Relaxed structures: I4/m Ba2CaWO6(001) on Pm-3m BaSnO3(100)

1 cell of Ba2CaWO6(001) on 2 of BaSnO3(100), with [010] along [011]; the film is strained by −1.6% and −1.6% in the plane and +1.0% along its normal. The learned potential PET-MAD placed the film on the substrate, for up to three pairs of terminations. DFT then relaxed up to 6 Å on each side of the interface, with the rest of the substrate held and the rest of the film rigid, and the same atoms of each slab alone.

The interface (20 Ba, 5 Ca, 60 O, 10 Sn and 5 W atoms), relaxed in r2SCAN+rVV10:
100
Lattice="4.1233 4.1233 0 -4.1233 4.1233 0 0 0 53.76" pbc="T T F"
O 2.059 2.06 6.98
O 2.059 6.183 6.98
Ba -4.122 4.122 7.104
Ba 0.001 4.122 7.104
O 0 2.06 9.04
O -2.061 4.122 9.04
O 2.062 4.122 9.04
Sn -2.063 6.183 9.018
O 0 6.183 9.04
Sn 2.061 6.183 9.018
O -2.063 2.062 11.089
O 2.061 2.062 11.089
Ba -0.003 4.12 11.118
Ba 4.121 4.12 11.118
Sn -2.062 2.062 13.152
O 0 2.062 13.152
Sn 2.062 2.062 13.152
O -2.062 4.123 13.152
O 2.062 4.123 13.152
O 0 6.185 13.152
Ba 0 0 15.214
O -2.062 2.062 15.214
O 2.062 2.062 15.214
Ba 0 4.123 15.214
Sn -2.062 2.062 17.276
O 0 2.062 17.276
Sn 2.062 2.062 17.276
O -2.062 4.123 17.276
O 2.062 4.123 17.276
O 0 6.185 17.276
Ba 0 0 19.337
O -2.062 2.062 19.337
O 2.062 2.062 19.337
Ba 0 4.123 19.337
Sn -2.061 2.062 21.396
O 0.003 2.054 21.395
Sn 2.062 2.062 21.395
O -2.053 4.126 21.396
O 2.055 4.121 21.394
O -0.002 6.193 21.395
O -2.062 2.061 23.443
Ba 0 0 23.454
O 2.063 2.064 23.464
Ba 0 4.124 23.454
Sn -2.061 2.063 25.509
O -0.02 2.101 25.519
Sn 2.062 2.063 25.514
O -2.098 4.104 25.518
O 2.101 4.145 25.522
O 0.021 6.148 25.52
O -2.061 6.184 27.495
Ba 0 0.001 27.567
Ba 0.001 4.125 27.566
O -2.061 2.065 27.675
O -0.178 1.82 29.701
W -2.061 2.063 29.707
Ca 2.062 2.063 29.678
O -1.818 3.946 29.704
O 1.82 4.304 29.7
O 0.18 6.429 29.702
O -2.061 2.062 31.616
Ba 0.001 0.002 31.814
Ba 0.002 4.126 31.814
O 2.063 2.064 31.989
Ca -2.06 2.064 33.917
O 0.159 2.125 33.917
W 2.063 2.063 33.916
O 2.124 3.966 33.919
O -2.124 4.284 33.918
O -0.157 6.124 33.916
O 2.063 2.064 35.852
Ba 0.001 0.001 36.034
Ba 0.001 4.125 36.034
O -2.06 2.064 36.217
O -0.157 2 38.151
W -2.06 2.063 38.151
Ca 2.063 2.064 38.151
O -1.999 3.966 38.153
O 1.999 4.284 38.152
O 0.159 6.249 38.151
O -2.06 2.064 40.086
Ba 0.001 0.002 40.269
Ba 0.001 4.125 40.269
O 2.063 2.064 40.451
Ca -2.06 2.06 42.304
O 0.173 2.333 42.392
O 2.336 3.951 42.402
O -2.335 4.292 42.382
O -0.168 5.907 42.39
W -2.06 6.182 42.414
O -2.059 6.17 44.354
O -2.058 2.087 44.538
Ba 0.005 4.125 44.564
Ba 0 8.245 44.568
W -2.057 2.064 46.353
O -0.197 2.031 46.566
O -2.033 3.911 46.616
O 2.042 4.324 46.56
O 0.206 6.203 46.562
Ca -2.058 6.182 46.782

The strained slab of I4/m Ba2CaWO6(001) alone (10 Ba, 5 Ca, 30 O and 5 W atoms), relaxed in r2SCAN+rVV10:
50
Lattice="4.1233 4.1233 0 -4.1233 4.1233 0 0 0 33.6" pbc="T T F"
O 1.731 2.095 7.104
Ba 0.095 0.12 7.376
Ba 0.092 4.061 7.37
O -1.995 2.032 7.466
Ca -2.038 6.203 9.348
W -2.052 2.077 9.395
O -1.702 3.963 9.373
O 1.723 4.316 9.438
O 0.19 6.559 9.354
O -0.169 1.738 9.484
O -2.103 2.106 11.334
Ba -4.121 4.124 11.57
Ba 0.001 4.122 11.565
O -2.049 6.188 11.709
Ca -2.059 2.066 13.641
O 0.161 2.127 13.642
W 2.064 2.065 13.641
O 2.126 3.969 13.643
O -2.123 4.286 13.643
O -0.155 6.126 13.641
O 2.065 2.066 15.576
Ba 0.002 0.003 15.759
Ba 0.002 4.127 15.759
O -2.058 2.066 15.941
O -0.155 2.002 17.875
W -2.059 2.065 17.876
Ca 2.065 2.066 17.876
O -1.998 3.969 17.878
O 2 4.286 17.877
O 0.161 6.25 17.876
O -2.059 2.066 19.811
Ba 0.002 0.004 19.994
Ba 0.002 4.127 19.994
O 2.065 2.066 20.176
Ca -2.059 2.062 22.029
O 0.174 2.335 22.117
O 2.338 3.953 22.127
O -2.334 4.294 22.107
O -0.167 5.909 22.114
W -2.059 6.184 22.139
O -2.057 6.172 24.078
Ba 0.001 0.001 24.293
O -2.056 2.089 24.263
Ba 0.007 4.127 24.288
W -2.055 2.066 26.077
O -0.195 2.033 26.291
O -2.032 3.913 26.34
O 2.043 4.326 26.285
O 0.207 6.205 26.287
Ca -2.057 6.184 26.507

The interface (20 Ba, 5 Ca, 60 O, 10 Sn and 5 W atoms), relaxed in r2SCAN+rVV10:
100
Lattice="4.1233 4.1233 0 -4.1233 4.1233 0 0 0 53.76" pbc="T T F"
O -0.001 2.059 6.933
O -2.059 4.122 6.933
O 2.064 4.122 6.933
O -0.001 6.182 6.933
Sn 2.06 2.06 6.952
Sn 2.06 6.184 6.952
Ba -0.002 4.12 8.924
Ba -0.002 8.243 8.924
O -2.062 6.184 8.978
O 2.062 6.184 8.978
O 0.001 2.061 11.034
O -2.059 4.122 11.035
O 2.064 4.122 11.035
Sn -2.061 6.183 11.04
O 0.001 6.184 11.034
Sn 2.062 6.183 11.04
Ba 0 0 13.095
O -2.062 2.062 13.095
O 2.062 2.062 13.095
Ba 0 4.123 13.095
Sn -2.062 2.062 15.156
O 0 2.062 15.156
Sn 2.062 2.062 15.156
O -2.062 4.123 15.156
O 2.062 4.123 15.156
O 0 6.185 15.156
Ba 0 0 17.218
O -2.062 2.062 17.218
O 2.062 2.062 17.218
Ba 0 4.123 17.218
Sn -2.062 2.062 19.279
O 0 2.062 19.279
Sn 2.062 2.062 19.279
O -2.062 4.123 19.279
O 2.062 4.123 19.279
O 0 6.185 19.279
Ba 0 0.001 21.337
O -2.061 2.063 21.327
Ba 0 4.123 21.337
O -2.062 6.184 21.347
Sn -2.062 2.062 23.393
O -0.02 2.093 23.403
Sn 2.062 2.062 23.398
O -2.092 4.103 23.406
O 2.094 4.144 23.4
O 0.02 6.154 23.403
Ba 0 0 25.449
O 2.062 2.066 25.379
Ba 0 4.124 25.449
O 2.062 6.182 25.557
O -0.179 1.828 27.582
W -2.062 2.062 27.59
Ca 2.061 2.062 27.563
O -1.829 3.946 27.577
O 1.829 4.302 27.586
O 0.178 6.418 27.581
O -2.062 2.067 29.501
Ba 0 0 29.68
Ba -0.001 4.125 29.68
O -2.063 6.182 29.883
Ca -2.062 2.062 31.814
W 2.061 2.062 31.811
O 0.168 2.341 31.809
O 2.34 3.956 31.806
O -2.342 4.292 31.812
O -0.169 5.906 31.809
O 2.061 2.064 33.745
Ba -0.001 0.001 33.928
Ba -0.001 4.125 33.928
O -2.062 2.064 34.11
O -0.159 2 36.044
W -2.062 2.063 36.044
Ca 2.061 2.063 36.044
O -2.001 3.966 36.046
O 1.997 4.284 36.045
O 0.158 6.248 36.045
O -2.062 2.064 37.979
Ba -0.001 0.002 38.162
Ba -0.001 4.124 38.162
O 2.062 2.064 38.344
Ca -2.062 2.063 40.279
O 0.158 2.125 40.279
W 2.061 2.063 40.279
O 2.122 3.966 40.281
O -2.127 4.284 40.28
O -0.159 6.123 40.278
O -2.052 6.185 42.208
Ba 0 8.244 42.35
Ba -0.002 4.12 42.352
O 2.011 6.227 42.587
O -0.174 1.732 44.436
W -2.058 2.075 44.526
O 1.717 4.312 44.487
O -1.712 3.959 44.55
Ca -2.041 6.2 44.572
O 0.186 6.55 44.575
Ba 0.095 0.127 46.547
O -1.994 2.031 46.456
Ba 0.093 4.049 46.553
O 1.715 2.094 46.825

The strained slab of I4/m Ba2CaWO6(001) alone (10 Ba, 5 Ca, 30 O and 5 W atoms), relaxed in r2SCAN+rVV10:
50
Lattice="4.1233 4.1233 0 -4.1233 4.1233 0 0 0 33.6" pbc="T T F"
Ca 2.058 2.066 7.087
O -1.999 3.902 7.225
O 1.978 4.349 7.215
O -0.194 1.993 7.367
O 0.181 6.258 7.405
W -2.063 2.062 7.528
Ba 0 0.001 9.335
O -2.046 2.059 9.34
Ba -0.009 4.133 9.311
O 2.048 2.064 9.525
W 2.058 2.067 11.469
O 0.17 2.357 11.5
O 2.353 3.956 11.486
O -2.354 4.298 11.486
O -0.173 5.9 11.483
Ca -2.063 2.065 11.577
O 2.062 2.066 13.428
Ba -0.001 0.003 13.611
Ba 0 4.127 13.611
O -2.061 2.067 13.793
O -0.158 2.002 15.727
W -2.062 2.065 15.728
Ca 2.062 2.066 15.728
O -2 3.969 15.73
O 1.998 4.286 15.729
O 0.158 6.251 15.728
O -2.061 2.066 17.663
Ba 0 0.004 17.846
Ba 0 4.127 17.846
O 2.062 2.067 18.028
Ca -2.061 2.066 19.962
O 0.158 2.127 19.963
W 2.062 2.065 19.962
O 2.123 3.969 19.965
O -2.126 4.286 19.964
O -0.158 6.126 19.962
O -2.051 6.187 21.891
Ba -4.122 4.123 22.033
Ba -0.001 4.122 22.035
O 2.011 6.229 22.271
O -0.173 1.734 24.119
W -2.057 2.077 24.21
O -1.711 3.961 24.234
O 1.718 4.314 24.171
Ca -2.04 6.202 24.256
O 0.187 6.552 24.258
O -1.994 2.034 26.139
Ba 0.096 0.129 26.231
Ba 0.094 4.051 26.236
O 1.716 2.096 26.508

The interface (20 Ba, 5 Ca, 60 O, 10 Sn and 5 W atoms), relaxed in r2SCAN+rVV10:
100
Lattice="4.1233 4.1233 0 -4.1233 4.1233 0 0 0 53.76" pbc="T T F"
O 2.059 2.06 6.783
O 2.059 6.183 6.783
Ba -4.122 4.122 6.907
Ba 0.001 4.122 6.907
O 0 2.06 8.843
O -2.061 4.122 8.843
O 2.062 4.122 8.843
Sn -2.063 6.183 8.822
O 0 6.183 8.843
Sn 2.061 6.183 8.822
O -2.063 2.062 10.892
O 2.061 2.062 10.892
Ba -0.003 4.12 10.921
Ba 4.121 4.12 10.921
Sn -2.062 2.062 12.956
O 0 2.062 12.956
Sn 2.062 2.062 12.956
O -2.062 4.123 12.956
O 2.062 4.123 12.956
O 0 6.185 12.956
Ba 0 0 15.017
O -2.062 2.062 15.017
O 2.062 2.062 15.017
Ba 0 4.123 15.017
Sn -2.062 2.062 17.079
O 0 2.062 17.079
Sn 2.062 2.062 17.079
O -2.062 4.123 17.079
O 2.062 4.123 17.079
O 0 6.185 17.079
Ba 0 0 19.14
O -2.062 2.062 19.14
O 2.062 2.062 19.14
Ba 0 4.123 19.14
O -2.063 4.124 21.181
O 2.064 4.125 21.183
Sn -2.052 6.186 21.197
O 0.001 6.184 21.166
Sn 2.052 6.186 21.196
O 0 2.064 21.265
Ba 0.001 0.018 23.279
Ba 0 4.109 23.277
O -1.961 6.186 23.256
O 1.962 6.189 23.256
O -2.057 4.127 25.127
O 2.059 4.126 25.122
Sn -2.052 2.063 25.289
Sn 2.053 2.064 25.29
O 0.001 2.065 25.378
O 0 6.194 25.684
O -1.879 6.211 27.422
O 1.881 6.192 27.421
Ca 0 2.093 27.698
W 0.001 6.21 27.782
O -0.009 4.359 28.049
O 0.009 8.06 28.03
O 0.005 6.218 29.7
Ba -2.063 4.151 29.842
Ba 2.063 4.153 29.848
O -0.004 2.083 30.029
O -1.896 2.341 31.942
O -2.228 5.962 31.938
W -0.001 2.09 31.966
O 0.253 3.982 31.994
O 3.87 4.321 32.002
Ca 0 6.213 31.984
O 0 2.092 33.903
Ba -2.062 4.153 34.086
Ba 2.061 4.153 34.086
O 0.001 6.216 34.268
Ca 0 2.092 36.203
O -0.064 4.312 36.204
W 0 6.215 36.203
O 1.903 6.152 36.202
O -1.903 6.277 36.203
O 0.061 8.118 36.205
O 0 6.215 38.138
Ba -2.062 4.153 38.321
Ba 2.061 4.153 38.321
O 0.001 2.093 38.503
O -0.064 0.189 40.439
O 1.903 2.029 40.437
W 0 2.091 40.437
O -1.903 2.154 40.438
O 0.061 3.995 40.439
Ca 0 6.215 40.437
O 0.011 2.09 42.366
Ba -2.063 4.148 42.51
Ba 2.063 4.149 42.508
O -0.05 6.255 42.746
O -0.344 4.34 44.645
O 1.888 5.883 44.594
Ca 0.022 2.105 44.731
O 2.249 2.455 44.733
O -3.773 3.987 44.709
W 0.005 6.226 44.685
O 0.068 6.183 46.614
Ba -1.968 4.077 46.711
Ba 2.158 4.279 46.706
O -0.345 2.122 46.983
